Relaxed structures from a DFT study of the reaction SiH2Cl2(g) → SiH2Cl* + Cl* (dissociative adsorption; the two halves go to the two atoms of one dimer) at whichever two nearby dimer atoms give the lowest path (bare Si and bare Si) on clean Ge(001)-2×1, with its top layer of Si

They can include metastable forms and reference structures, such as a clean host or a free molecule. Learned potentials proposed many of the starting structures, and made any amorphous part.

A slab (Cl2Ge96H34Si17), relaxed in r2SCAN+rVV10 with the first 64 atoms held:
149
Lattice="16.001 0 0 0 16.001 0 0 0 27.5" pbc="T T F"
H 2 0.829 6
H 6 0.829 6
H 10.001 0.829 6
H 14.001 0.829 6
H 2 3.171 6
H 6 3.171 6
H 10.001 3.171 6
H 14.001 3.171 6
H 2 4.829 6
H 6 4.829 6
H 10.001 4.829 6
H 14.001 4.829 6
H 2 7.171 6
H 6 7.171 6
H 10.001 7.171 6
H 14.001 7.171 6
H 2 8.83 6
H 6 8.83 6
H 10.001 8.83 6
H 14.001 8.83 6
H 2 11.172 6
H 6 11.172 6
H 10.001 11.172 6
H 14.001 11.172 6
H 2 12.83 6
H 6 12.83 6
H 10.001 12.83 6
H 14.001 12.83 6
H 2 15.172 6
H 6 15.172 6
H 10.001 15.172 6
H 14.001 15.172 6
Ge 2 2 7
Ge 6 2 7
Ge 10.001 2 7
Ge 14.001 2 7
Ge 2 6 7
Ge 6 6 7
Ge 10.001 6 7
Ge 14.001 6 7
Ge 2 10.001 7
Ge 6 10.001 7
Ge 10.001 10.001 7
Ge 14.001 10.001 7
Ge 2 14.001 7
Ge 6 14.001 7
Ge 10.001 14.001 7
Ge 14.001 14.001 7
Ge 0 2 8.414
Ge 4 2 8.414
Ge 8.001 2 8.414
Ge 12.001 2 8.414
Ge 0 6 8.414
Ge 4 6 8.414
Ge 8.001 6 8.414
Ge 12.001 6 8.414
Ge 0 10.001 8.414
Ge 4 10.001 8.414
Ge 8.001 10.001 8.414
Ge 12.001 10.001 8.414
Ge 0 14.001 8.414
Ge 4 14.001 8.414
Ge 8.001 14.001 8.414
Ge 12.001 14.001 8.414
Ge 4.015 0 9.828
Ge 7.926 0 9.821
Ge 12.014 0 9.827
Ge 15.925 0 9.821
Ge 4.071 3.998 9.818
Ge 7.988 4 9.828
Ge 12.07 4.002 9.826
Ge 15.985 4 9.826
Ge 4.01 8 9.825
Ge 7.932 8.001 9.816
Ge 12.025 8 9.82
Ge 15.928 8.001 9.82
Ge 4.071 12.003 9.818
Ge 7.988 12.001 9.828
Ge 12.07 11.999 9.826
Ge 15.985 12.002 9.826
Ge 1.958 -0.001 11.122
Ge 9.958 0 11.123
Ge 2.04 4 11.121
Ge 10.036 4.006 11.137
Ge 1.957 8 11.124
Ge 9.97 8 11.105
Ge 2.04 12.002 11.121
Ge 10.036 11.996 11.137
Ge 6.03 3.992 11.346
Ge 5.969 8 11.341
Ge 6.03 12.008 11.346
Ge 5.968 0 11.357
Ge 13.967 0 11.355
Ge 14.034 4.003 11.355
Ge 13.974 8 11.354
Ge 14.034 11.998 11.355
Ge 2.002 2 12.493
Ge 10 1.997 12.501
Ge 2.002 5.998 12.497
Ge 10.037 6.015 12.485
Ge 2.003 10.003 12.494
Ge 10.038 9.986 12.484
Ge 2.002 14.001 12.496
Ge 10 14.005 12.504
Ge 6.001 2 12.838
Ge 14.005 2.001 12.833
Ge 5.981 5.997 12.809
Ge 14.002 6 12.834
Ge 5.981 10.004 12.811
Ge 14.003 10.001 12.835
Ge 6.001 14 12.837
Ge 14.006 14 12.832
Ge 0.132 1.899 14.138
Ge 8.129 1.885 14.149
Ge 3.871 2.105 14.139
Ge 11.879 2.1 14.141
Ge 3.871 5.896 14.14
Ge 11.866 5.941 14.119
Ge 8.122 6.031 14.074
Ge 0.129 6.106 14.139
Ge 0.131 9.895 14.138
Ge 8.123 9.97 14.071
Ge 3.87 10.104 14.139
Ge 11.866 10.059 14.119
Ge 3.873 13.894 14.142
Ge 11.88 13.901 14.143
Ge 0.131 14.102 14.14
Ge 8.128 14.116 14.151
Si 9.077 3.974 14.85
Si 9.077 12.027 14.849
Si 2.961 -0.001 14.855
Si 10.962 -0.001 14.861
Si 1.045 4.004 14.853
Si 2.962 8 14.854
Si 1.046 11.997 14.853
Si 8.853 8.001 15.269
Si 11.258 8 15.252
Si 11.289 4.023 15.534
Si 11.289 11.977 15.534
Si 0.738 0 15.571
Si 8.739 0 15.587
Si 3.269 4.001 15.576
Si 0.739 8.001 15.577
Si 3.27 11.998 15.578
Cl 11.873 8 17.243
Cl 5.885 8.069 17.158
Si 7.946 8.013 17.414
H 8.264 6.784 18.18
H 8.327 9.216 18.19

A slab (Cl2Ge96H34Si17), relaxed in r2SCAN+rVV10 with the first 64 atoms held:
149
Lattice="16.001 0 0 0 16.001 0 0 0 27.5" pbc="T T F"
H 2 0.829 6
H 6 0.829 6
H 10.001 0.829 6
H 14.001 0.829 6
H 2 3.171 6
H 6 3.171 6
H 10.001 3.171 6
H 14.001 3.171 6
H 2 4.829 6
H 6 4.829 6
H 10.001 4.829 6
H 14.001 4.829 6
H 2 7.171 6
H 6 7.171 6
H 10.001 7.171 6
H 14.001 7.171 6
H 2 8.83 6
H 6 8.83 6
H 10.001 8.83 6
H 14.001 8.83 6
H 2 11.172 6
H 6 11.172 6
H 10.001 11.172 6
H 14.001 11.172 6
H 2 12.83 6
H 6 12.83 6
H 10.001 12.83 6
H 14.001 12.83 6
H 2 15.172 6
H 6 15.172 6
H 10.001 15.172 6
H 14.001 15.172 6
Ge 2 2 7
Ge 6 2 7
Ge 10.001 2 7
Ge 14.001 2 7
Ge 2 6 7
Ge 6 6 7
Ge 10.001 6 7
Ge 14.001 6 7
Ge 2 10.001 7
Ge 6 10.001 7
Ge 10.001 10.001 7
Ge 14.001 10.001 7
Ge 2 14.001 7
Ge 6 14.001 7
Ge 10.001 14.001 7
Ge 14.001 14.001 7
Ge 0 2 8.414
Ge 4 2 8.414
Ge 8.001 2 8.414
Ge 12.001 2 8.414
Ge 0 6 8.414
Ge 4 6 8.414
Ge 8.001 6 8.414
Ge 12.001 6 8.414
Ge 0 10.001 8.414
Ge 4 10.001 8.414
Ge 8.001 10.001 8.414
Ge 12.001 10.001 8.414
Ge 0 14.001 8.414
Ge 4 14.001 8.414
Ge 8.001 14.001 8.414
Ge 12.001 14.001 8.414
Ge 4.015 0 9.829
Ge 7.927 0 9.821
Ge 12.014 0 9.828
Ge 15.925 0 9.82
Ge 4.07 3.997 9.815
Ge 7.988 3.999 9.825
Ge 12.068 4.002 9.829
Ge 15.983 4 9.826
Ge 4.01 8 9.826
Ge 7.935 8.001 9.816
Ge 12.03 8 9.819
Ge 15.931 8.001 9.822
Ge 4.07 12.004 9.815
Ge 7.989 12.003 9.826
Ge 12.068 11.999 9.829
Ge 15.984 12.002 9.827
Ge 1.957 -0.001 11.122
Ge 9.959 0 11.124
Ge 2.039 4 11.119
Ge 10.033 4.005 11.139
Ge 1.959 7.999 11.131
Ge 9.976 8 11.105
Ge 2.039 12.001 11.119
Ge 10.033 11.996 11.14
Ge 6.03 3.987 11.338
Ge 5.972 8 11.338
Ge 6.03 12.013 11.338
Ge 5.969 0 11.356
Ge 13.968 0 11.355
Ge 14.033 4.006 11.359
Ge 13.978 8 11.357
Ge 14.033 11.995 11.359
Ge 2.002 2.001 12.492
Ge 10 1.996 12.504
Ge 2.005 5.994 12.502
Ge 10.037 6.016 12.486
Ge 2.006 10.006 12.499
Ge 10.038 9.983 12.485
Ge 2.002 13.999 12.494
Ge 10.001 14.005 12.507
Ge 6.002 1.999 12.836
Ge 14.007 2.001 12.833
Ge 5.987 5.988 12.797
Ge 14.002 6.003 12.842
Ge 5.986 10.012 12.797
Ge 14.003 9.997 12.842
Ge 6.002 14.002 12.835
Ge 14.008 14 12.832
Ge 0.133 1.897 14.14
Ge 3.872 2.104 14.137
Ge 11.881 2.097 14.141
Ge 3.885 5.881 14.134
Ge 8.12 6.02 14.071
Ge 11.861 5.951 14.122
Ge 0.131 6.102 14.147
Ge 0.133 9.899 14.146
Ge 8.12 9.981 14.068
Ge 3.884 10.121 14.134
Ge 11.862 10.05 14.122
Ge 3.874 13.896 14.139
Ge 11.883 13.905 14.143
Ge 0.132 14.103 14.142
Ge 8.127 1.882 14.151
Ge 8.126 14.12 14.153
Si 2.961 0 14.85
Si 9.081 3.967 14.842
Si 2.999 8.001 14.822
Si 9.079 12.034 14.841
Si 10.961 0.001 14.865
Si 1.049 3.999 14.856
Si 1.049 12.001 14.858
Si 8.852 8.002 15.248
Si 11.248 8.001 15.27
Si 11.29 4.023 15.529
Si 0.794 8 15.544
Si 11.288 11.978 15.526
Si 0.74 0 15.577
Si 8.737 0.001 15.592
Si 3.276 3.995 15.583
Si 3.277 12.005 15.584
Cl 8.139 8.004 17.207
Si 11.811 7.989 17.535
Cl 13.877 7.935 17.638
H 11.288 6.788 18.226
H 11.354 9.217 18.227

A slab (Cl2Ge96H34Si17), relaxed in r2SCAN+rVV10 with the first 64 atoms held:
149
Lattice="16.001 0 0 0 16.001 0 0 0 27.5" pbc="T T F"
H 2 0.829 6
H 6 0.829 6
H 10.001 0.829 6
H 14.001 0.829 6
H 2 3.171 6
H 6 3.171 6
H 10.001 3.171 6
H 14.001 3.171 6
H 2 4.829 6
H 6 4.829 6
H 10.001 4.829 6
H 14.001 4.829 6
H 2 7.171 6
H 6 7.171 6
H 10.001 7.171 6
H 14.001 7.171 6
H 2 8.83 6
H 6 8.83 6
H 10.001 8.83 6
H 14.001 8.83 6
H 2 11.172 6
H 6 11.172 6
H 10.001 11.172 6
H 14.001 11.172 6
H 2 12.83 6
H 6 12.83 6
H 10.001 12.83 6
H 14.001 12.83 6
H 2 15.172 6
H 6 15.172 6
H 10.001 15.172 6
H 14.001 15.172 6
Ge 2 2 7
Ge 6 2 7
Ge 10.001 2 7
Ge 14.001 2 7
Ge 2 6 7
Ge 6 6 7
Ge 10.001 6 7
Ge 14.001 6 7
Ge 2 10.001 7
Ge 6 10.001 7
Ge 10.001 10.001 7
Ge 14.001 10.001 7
Ge 2 14.001 7
Ge 6 14.001 7
Ge 10.001 14.001 7
Ge 14.001 14.001 7
Ge 0 2 8.414
Ge 4 2 8.414
Ge 8.001 2 8.414
Ge 12.001 2 8.414
Ge 0 6 8.414
Ge 4 6 8.414
Ge 8.001 6 8.414
Ge 12.001 6 8.414
Ge 0 10.001 8.414
Ge 4 10.001 8.414
Ge 8.001 10.001 8.414
Ge 12.001 10.001 8.414
Ge 0 14.001 8.414
Ge 4 14.001 8.414
Ge 8.001 14.001 8.414
Ge 12.001 14.001 8.414
Ge 4.014 0 9.828
Ge 7.926 0 9.821
Ge 12.013 0 9.827
Ge 15.925 0 9.82
Ge 4.068 3.998 9.816
Ge 7.986 3.998 9.824
Ge 12.067 4.003 9.829
Ge 15.982 4 9.827
Ge 4.01 8 9.826
Ge 7.935 8.001 9.816
Ge 12.029 8 9.819
Ge 15.93 8.001 9.822
Ge 4.07 12.004 9.815
Ge 7.989 12.002 9.827
Ge 12.068 11.999 9.829
Ge 15.983 12.001 9.827
Ge 1.957 -0.001 11.122
Ge 9.958 -0.001 11.125
Ge 2.037 4 11.12
Ge 10.03 4.003 11.138
Ge 1.959 7.999 11.13
Ge 9.976 7.998 11.105
Ge 2.039 12.002 11.118
Ge 10.035 11.994 11.142
Ge 6.029 3.988 11.339
Ge 5.971 8 11.339
Ge 6.03 12.014 11.338
Ge 5.968 0.001 11.355
Ge 13.967 0.001 11.355
Ge 14.032 4.007 11.36
Ge 13.977 8 11.357
Ge 14.032 11.995 11.36
Ge 2 2 12.492
Ge 9.998 1.996 12.503
Ge 2.003 5.994 12.502
Ge 10.032 6.013 12.484
Ge 2.008 10.006 12.496
Ge 10.04 9.98 12.487
Ge 2.001 14 12.494
Ge 10.001 14.004 12.506
Ge 5.999 2 12.836
Ge 14.005 2.001 12.833
Ge 5.986 5.99 12.799
Ge 13.999 6.004 12.843
Ge 5.986 10.012 12.798
Ge 14.001 9.997 12.843
Ge 6 14.002 12.834
Ge 14.007 14.001 12.832
Ge 0.132 1.9 14.139
Ge 8.125 1.884 14.149
Ge 3.87 2.106 14.137
Ge 11.878 2.099 14.14
Ge 3.883 5.883 14.135
Ge 11.856 5.949 14.117
Ge 8.119 6.023 14.075
Ge 0.128 6.104 14.147
Ge 0.134 9.905 14.139
Ge 8.122 9.982 14.068
Ge 11.862 10.05 14.128
Ge 3.883 10.123 14.134
Ge 3.873 13.899 14.139
Ge 11.882 13.907 14.143
Ge 0.131 14.107 14.142
Ge 8.125 14.122 14.151
Si 9.08 3.968 14.842
Si 2.998 8.004 14.825
Si 9.078 12.036 14.84
Si 2.96 0.002 14.852
Si 10.96 0.002 14.866
Si 1.045 4.003 14.86
Si 1.049 12.006 14.857
Si 8.851 8.006 15.254
Si 11.249 7.996 15.274
Si 11.289 4.023 15.532
Si 0.792 8.006 15.535
Si 11.285 11.982 15.526
Si 0.738 0.003 15.574
Si 8.736 0.003 15.588
Si 3.273 3.998 15.582
Si 3.275 12.007 15.582
Cl 8.125 8.021 17.207
Cl 13.871 7.329 17.544
Si 11.864 7.84 17.521
H 11.118 6.767 18.216
H 11.715 9.12 18.253
